Relaxed surfaces of Er3Ru4Al12 (P63/mmc)

Miller indices refer to the conventional cell with roughly a = 8.8 Å, c = 9.5 Å. A slab's termination, or an adsorbate's site, needn't be the most stable one. Unless it was free, the lattice is the bulk crystal's, which may come from another functional.

A (10-10) slab (48 Al, 12 Er and 16 Ru atoms, net moment 2.1 μB), relaxed in r2SCAN with the first 27 atoms held:
76
Lattice="8.739 0 0 0 9.4697 0 0 0 29.4268" pbc="T T F"
Er 4.369 7.102 12.041
Al 1.388 7.102 12.431
Al 7.351 7.102 12.431
Ru 2.185 0 12.891
Ru 6.554 0 12.891
Ru 2.185 4.735 12.891
Ru 6.554 4.735 12.891
Al 2.981 2.367 13.351
Al 5.758 2.367 13.351
Er 0 2.367 13.741
Al 4.369 4.835 14.152
Al 0 5.468 14.219
Al 0 8.737 14.219
Al 4.369 9.37 14.152
Er 2.541 7.102 15.208
Er 6.198 7.102 15.208
Al 2.127 0.733 15.447
Al 6.612 0.733 15.447
Al 2.127 4.002 15.447
Al 6.612 4.002 15.447
Al 4.369 2.367 15.755
Ru 0 0 16.675
Ru 4.369 0 16.675
Al 0 2.367 16.675
Ru 0 4.735 16.675
Ru 4.369 4.735 16.675
Al 0 7.102 16.675
Er 1.706 7.102 7.827
Er 7.033 7.102 7.827
Al 2.21 0.698 8.069
Al 6.529 0.698 8.069
Al 2.21 4.037 8.069
Al 6.529 4.037 8.069
Al 0 2.367 8.318
Al 4.369 2.367 8.556
Ru 0 4.852 8.911
Ru 0 9.353 8.911
Al 4.369 7.102 9.022
Ru 4.369 0.002 9.098
Ru 4.369 4.733 9.098
Al 0 7.102 10.127
Al 2.257 5.479 10.38
Al 6.482 5.479 10.38
Al 2.257 8.726 10.38
Al 6.482 8.726 10.38
Er 1.984 2.367 10.604
Er 6.755 2.367 10.604
Al 0 0.151 11.549
Al 4.369 0.699 11.549
Al 4.369 4.036 11.549
Al 0 4.584 11.549
Al 4.369 7.102 17.597
Al 2.119 5.476 17.935
Al 6.62 5.476 17.935
Al 2.119 8.729 17.935
Al 6.62 8.729 17.935
Er 2.541 2.367 18.153
Er 6.198 2.367 18.153
Al 4.369 0.105 19.131
Al 0 0.775 19.089
Al 0 3.96 19.089
Al 4.369 4.63 19.131
Er 0 7.102 19.678
Al 2.929 7.102 20.164
Al 5.81 7.102 20.164
Ru 2.191 0.061 20.452
Ru 6.548 0.061 20.452
Ru 2.191 4.674 20.452
Ru 6.548 4.674 20.452
Al 1.374 2.367 21.046
Al 7.365 2.367 21.046
Er 4.369 2.367 21.164
Al 0 0.073 21.644
Al 0 4.662 21.644
Al 4.369 5.385 21.627
Al 4.369 8.819 21.627

A (10-10) slab (48 Al, 12 Er and 16 Ru atoms, net moment 1.8 μB), relaxed in r2SCAN with the first 33 atoms held:
76
Lattice="8.739 0 0 0 9.4697 0 0 0 30.1777" pbc="T T F"
Al 1.388 7.102 12.192
Al 7.351 7.102 12.192
Ru 2.185 0 12.652
Ru 6.554 0 12.652
Ru 2.185 4.735 12.652
Ru 6.554 4.735 12.652
Al 2.981 2.367 13.112
Al 5.758 2.367 13.112
Er 0 2.367 13.503
Al 4.369 4.835 13.914
Al 4.369 9.37 13.914
Al 0 5.468 13.98
Al 0 8.737 13.98
Er 2.541 7.102 14.97
Er 6.198 7.102 14.97
Al 2.127 0.733 15.208
Al 6.612 0.733 15.208
Al 2.127 4.002 15.208
Al 6.612 4.002 15.208
Al 4.369 2.367 15.517
Ru 0 0 16.436
Ru 4.369 0 16.436
Al 0 2.367 16.436
Ru 0 4.735 16.436
Ru 4.369 4.735 16.436
Al 0 7.102 16.436
Al 4.369 7.102 17.356
Al 2.127 5.468 17.665
Al 6.612 5.468 17.665
Al 2.127 8.737 17.665
Al 6.612 8.737 17.665
Er 2.541 2.367 17.903
Er 6.198 2.367 17.903
Al 2.218 0.465 7.827
Al 6.521 0.465 7.827
Al 2.218 4.27 7.827
Al 6.521 4.27 7.827
Al 0 2.367 7.913
Al 4.369 2.367 8.288
Al 4.369 7.102 8.531
Ru 4.369 0.026 8.908
Ru 0 0.125 8.89
Ru 0 4.61 8.89
Ru 4.369 4.709 8.908
Al 0 7.102 9.58
Al 2.262 5.549 10.136
Al 6.477 5.549 10.136
Al 2.262 8.656 10.136
Al 6.477 8.656 10.136
Er 1.935 2.367 10.287
Er 6.804 2.367 10.287
Al 4.369 0.719 11.325
Al 4.369 4.016 11.325
Al 0 0.047 11.373
Al 0 4.688 11.373
Er 4.369 7.102 11.714
Al 4.369 0.14 18.932
Al 0 0.748 18.899
Al 0 3.987 18.899
Al 4.369 4.595 18.932
Er 0 7.102 19.384
Al 2.99 7.102 19.639
Al 5.749 7.102 19.639
Ru 2.196 4.754 20.281
Ru 6.543 4.754 20.281
Ru 2.196 9.451 20.281
Ru 6.543 9.451 20.281
Al 1.385 2.367 20.738
Al 7.354 2.367 20.738
Er 4.369 2.367 20.982
Al 4.369 5.534 21.439
Al 4.369 8.671 21.439
Al 0 0.012 21.464
Al 0 4.723 21.464
Er 1.875 7.102 22.248
Er 6.864 7.102 22.248

A (11-20) slab (72 Al, 18 Er and 24 Ru atoms, net moment 2.8 μB), relaxed in r2SCAN with the first 38 atoms held:
114
Lattice="9.4697 0 0 0 15.1364 0 0 0 27.0003" pbc="T T F"
Al 7.102 3.324 12.009
Al 2.367 11.812 12.009
Er 2.367 1.467 12.45
Er 7.102 13.67 12.45
Al 0.733 6.34 12.749
Al 4.002 6.34 12.749
Al 5.468 8.796 12.749
Al 8.737 8.796 12.749
Ru 0 3.784 12.806
Ru 4.735 3.784 12.806
Ru 0 11.352 12.806
Ru 4.735 11.352 12.806
Al 5.468 1.228 12.864
Al 8.737 1.228 12.864
Al 0.733 13.908 12.864
Al 4.002 13.908 12.864
Er 7.102 6.101 13.162
Er 2.367 9.035 13.162
Al 2.367 4.244 13.603
Al 7.102 10.892 13.603
Ru 0 0 14.991
Al 2.367 0 14.991
Ru 4.735 0 14.991
Al 7.102 0 14.991
Al 0.733 2.456 14.991
Al 4.002 2.456 14.991
Er 7.102 2.934 14.991
Al 4.835 5.045 14.991
Al 9.37 5.045 14.991
Al 2.367 6.648 14.991
Ru 0 7.568 14.991
Ru 4.735 7.568 14.991
Al 7.102 8.488 14.991
Al 0.1 10.091 14.991
Al 4.635 10.091 14.991
Er 2.367 12.203 14.991
Al 5.468 12.68 14.991
Al 8.737 12.68 14.991
Al 2.367 4.27 7.671
Al 7.102 10.866 7.671
Er 7.102 5.983 8.114
Er 2.367 9.153 8.114
Al 5.454 1.274 8.376
Al 8.75 1.274 8.376
Al 0.719 13.863 8.376
Al 4.016 13.863 8.376
Ru 0.046 3.852 8.488
Ru 4.689 3.852 8.488
Al 0.786 6.334 8.504
Al 3.949 6.334 8.504
Al 5.521 8.802 8.504
Al 8.684 8.802 8.504
Ru 4.781 11.285 8.488
Ru 9.423 11.285 8.488
Er 2.367 1.451 8.765
Er 7.102 13.686 8.765
Al 7.102 3.278 9.131
Al 2.367 11.859 9.131
Al 7.102 0.915 10.595
Al 0.089 2.532 10.612
Al 4.646 2.532 10.612
Al 5.442 5.106 10.612
Al 8.762 5.106 10.612
Al 2.367 7.548 10.6
Ru 0 7.568 10.638
Ru 4.735 7.568 10.638
Al 7.102 7.589 10.6
Al 0.707 10.03 10.612
Al 4.028 10.03 10.612
Al 4.824 12.605 10.612
Al 9.381 12.605 10.612
Al 2.367 14.221 10.595
Ru 0 0 10.659
Ru 4.735 0 10.659
Er 2.367 4.598 10.654
Er 7.102 10.538 10.654
Al 2.367 4.256 16.344
Al 7.102 10.88 16.344
Er 7.102 6.16 16.835
Er 2.367 8.976 16.835
Al 5.48 1.212 17.105
Al 8.724 1.212 17.105
Al 0.745 13.925 17.105
Al 3.989 13.925 17.105
Ru 0.043 3.763 17.227
Ru 4.692 3.763 17.227
Al 0.726 6.376 17.197
Al 4.009 6.376 17.197
Al 5.461 8.76 17.197
Al 8.744 8.76 17.197
Ru 4.778 11.374 17.227
Ru 9.427 11.374 17.227
Er 2.367 1.473 17.607
Er 7.102 13.664 17.607
Al 7.102 3.372 18.023
Al 2.367 11.764 18.023
Ru 0 0 19.218
Ru 4.735 0 19.218
Er 2.367 4.788 19.224
Al 5.451 5.216 19.25
Al 8.753 5.216 19.25
Ru 0 7.568 19.25
Ru 4.735 7.568 19.25
Al 0.716 9.921 19.25
Al 4.018 9.921 19.25
Er 7.102 10.349 19.224
Al 4.79 2.466 19.393
Al 9.415 2.466 19.393
Al 0.055 12.671 19.393
Al 4.68 12.671 19.393
Al 7.102 0.874 19.523
Al 2.367 14.263 19.523
Al 7.102 7.353 19.772
Al 2.367 7.783 19.772

A (0001) slab (48 Al, 12 Er and 16 Ru atoms, net moment 4.9 μB), relaxed in r2SCAN with the first 38 atoms held:
76
Lattice="8.739 0 0 -4.3695 7.5682 0 0 0 32.5848" pbc="T T F"
Al 0 0 12.375
Al 4.369 0.92 12.375
Er 0 2.934 12.375
Al 2.981 3.324 12.375
Al 5.758 3.324 12.375
Er -1.829 6.101 12.375
Er 1.829 6.101 12.375
Al 2.127 1.228 14.009
Al 6.612 1.228 14.009
Al 4.369 5.112 14.009
Al 0 5.045 14.643
Ru 0 0 14.742
Ru 4.369 0 14.742
Ru -2.185 3.784 14.742
Ru 2.185 3.784 14.742
Al 4.369 2.523 14.842
Al 0 2.456 15.475
Al -2.242 6.34 15.475
Al 2.242 6.34 15.475
Al 0 0 17.11
Er 2.541 1.467 17.11
Er 6.198 1.467 17.11
Al -1.388 4.244 17.11
Al 1.388 4.244 17.11
Er 4.369 4.634 17.11
Al 0 6.648 17.11
Al 0 2.456 18.744
Al -2.242 6.34 18.744
Al 2.242 6.34 18.744
Al 4.369 2.523 19.377
Ru 0 0 19.477
Ru 4.369 0 19.477
Ru -2.185 3.784 19.477
Ru 2.185 3.784 19.477
Al 0 5.045 19.577
Al 2.127 1.228 20.21
Al 6.612 1.228 20.21
Al 4.369 5.112 20.21
Al 0 0 7.52
Al -1.328 4.278 7.634
Al 1.328 4.278 7.634
Al 0 6.579 7.634
Er 2.57 1.484 7.787
Er 6.169 1.484 7.787
Er 4.369 4.601 7.787
Al 0 2.451 9.288
Al -2.247 6.343 9.288
Al 2.247 6.343 9.288
Ru 0 0 10.009
Ru 4.369 0.017 9.994
Al 4.369 2.523 9.986
Ru 2.199 3.776 9.994
Ru 6.54 3.776 9.994
Al 0 5.045 10.137
Al 2.115 1.221 10.781
Al 6.624 1.221 10.781
Al 4.369 5.126 10.781
Al 4.369 0.913 21.832
Er 0 2.971 21.807
Al 2.975 3.328 21.832
Al 5.764 3.328 21.832
Er -1.797 6.083 21.807
Er 1.797 6.083 21.807
Al 0 0 21.873
Al 2.123 1.226 23.582
Al 6.616 1.226 23.582
Al 4.369 5.116 23.582
Al 4.369 2.523 24.135
Ru -2.156 3.801 24.102
Ru 2.156 3.801 24.102
Al 0 5.045 24.146
Ru 0 7.535 24.102
Ru 0 0 24.214
Al 0 2.467 24.793
Al -2.233 6.335 24.793
Al 2.233 6.335 24.793

A (21-30) slab (96 Al, 24 Er and 32 Ru atoms, net moment 3.3 μB), relaxed in r2SCAN with the first 66 atoms held:
152
Lattice="9.4697 0 0 0 23.1212 0 0 0 28.0679" pbc="T T F"
Al 7.102 4.352 11.712
Er 2.367 10.178 11.765
Al 7.102 12.085 11.846
Al 0.733 7.454 11.868
Al 4.002 7.454 11.868
Al 0.733 18.927 11.943
Al 4.002 18.927 11.943
Er 7.102 19.396 11.853
Er 7.102 7.297 12.319
Ru 0 4.955 12.408
Ru 4.735 4.955 12.408
Ru 0 16.515 12.408
Al 2.367 16.515 12.408
Ru 4.735 16.515 12.408
Al 7.102 16.515 12.408
Er 2.367 2.612 12.496
Al 5.468 2.456 12.947
Al 8.737 2.456 12.947
Al 5.468 14.103 12.872
Al 8.737 14.103 12.872
Er 2.367 13.634 12.962
Al 2.367 20.945 12.969
Al 2.367 5.557 13.103
Er 7.102 22.852 13.05
Al 0.733 0.043 13.411
Al 4.002 0.043 13.411
Al 0.1 11.561 13.361
Al 4.635 11.561 13.361
Al 7.102 9.987 13.664
Ru 0 9.083 13.838
Ru 4.735 9.083 13.838
Ru 0 20.644 13.838
Ru 4.735 20.644 13.838
Al 2.367 8.18 14.012
Al 4.835 6.606 14.315
Al 9.37 6.606 14.315
Al 5.468 18.123 14.264
Al 8.737 18.123 14.264
Al 7.102 12.61 14.573
Er 2.367 18.436 14.625
Er 7.102 4.532 14.714
Al 0.733 15.711 14.729
Al 4.002 15.711 14.729
Al 7.102 20.343 14.707
Al 0.733 4.064 14.804
Al 4.002 4.064 14.804
Er 7.102 15.555 15.18
Ru 0 1.652 15.268
Al 2.367 1.652 15.268
Ru 4.735 1.652 15.268
Al 7.102 1.652 15.268
Ru 0 13.212 15.268
Ru 4.735 13.212 15.268
Er 2.367 10.869 15.356
Al 5.468 22.361 15.732
Al 8.737 22.361 15.732
Al 2.367 6.081 15.829
Al 5.468 10.713 15.807
Al 8.737 10.713 15.807
Er 2.367 21.892 15.822
Er 7.102 7.989 15.911
Al 2.367 13.814 15.963
Al 0.1 19.818 16.222
Al 4.635 19.818 16.222
Al 0.733 8.301 16.272
Al 4.002 8.301 16.272
Al 4.828 18.168 7.732
Al 9.377 18.168 7.732
Al 7.102 16.439 7.817
Al 2.367 14.765 8.113
Ru 0.007 15.754 8.266
Ru 4.728 15.754 8.266
Al 0.04 13.284 8.546
Al 4.695 13.284 8.546
Al 7.102 19.292 8.802
Er 2.367 1.742 9.142
Al 2.367 8.391 9.142
Er 7.102 10.98 9.145
Al 0.779 22.183 9.1
Al 3.955 22.183 9.1
Al 7.102 7.935 9.198
Al 0.716 10.591 9.214
Al 4.019 10.591 9.214
Er 2.367 17.431 9.545
Ru 4.739 8.274 9.647
Ru 9.465 8.274 9.647
Ru 4.806 19.795 9.57
Ru 9.398 19.795 9.57
Er 7.102 22.186 9.57
Al 2.367 12.637 10.031
Er 2.367 5.512 10.15
Al 5.442 5.94 10.098
Al 8.763 5.94 10.098
Er 7.102 14.554 10.136
Al 5.485 17.287 10.143
Al 8.72 17.287 10.143
Al 2.367 20.329 10.144
Al 0.066 3.303 10.49
Al 4.669 3.303 10.49
Al 0.744 14.922 10.562
Al 3.991 14.922 10.562
Al 7.102 1.789 10.745
Ru 0.017 0.84 10.894
Ru 4.718 0.84 10.894
Ru 4.767 12.404 10.924
Ru 9.438 12.404 10.924
Al 2.367 22.964 11.23
Al 5.455 9.821 11.448
Al 8.75 9.821 11.448
Al 4.857 21.469 11.491
Al 9.348 21.469 11.491
Al 7.102 18.223 16.57
Ru 4.741 17.318 16.654
Ru 9.464 17.318 16.654
Ru 0.054 5.696 16.838
Ru 4.681 5.696 16.838
Al 2.367 16.434 16.891
Al 5.499 3.273 17.139
Al 8.706 3.273 17.139
Al 4.815 14.851 17.159
Al 9.389 14.851 17.159
Er 2.367 3.655 17.447
Al 0.767 0.83 17.6
Al 3.968 0.83 17.6
Al 7.102 5.484 17.563
Al 0.749 12.332 17.579
Al 3.986 12.332 17.579
Er 7.102 12.693 17.585
Al 7.102 20.825 17.552
Er 7.102 0.557 18.019
Ru 0.009 9.887 18.117
Ru 4.726 9.887 18.117
Ru 0.049 21.515 18.057
Ru 4.686 21.515 18.057
Er 2.367 19.124 18.254
Al 5.452 7.503 18.424
Al 8.752 7.503 18.424
Er 2.367 7.15 18.486
Al 2.367 10.191 18.507
Al 7.102 9.72 18.577
Al 5.44 18.998 18.655
Al 8.764 18.998 18.655
Al 2.367 22.099 18.797
Al 2.367 14.229 18.892
Er 7.102 16.231 18.851
Al 0.777 16.502 19.129
Al 3.958 16.502 19.129
Ru 4.902 14.035 19.463
Ru 9.302 14.035 19.463
Al 5.162 11.591 19.786
Al 9.042 11.591 19.786
Al 7.102 13.637 20.451
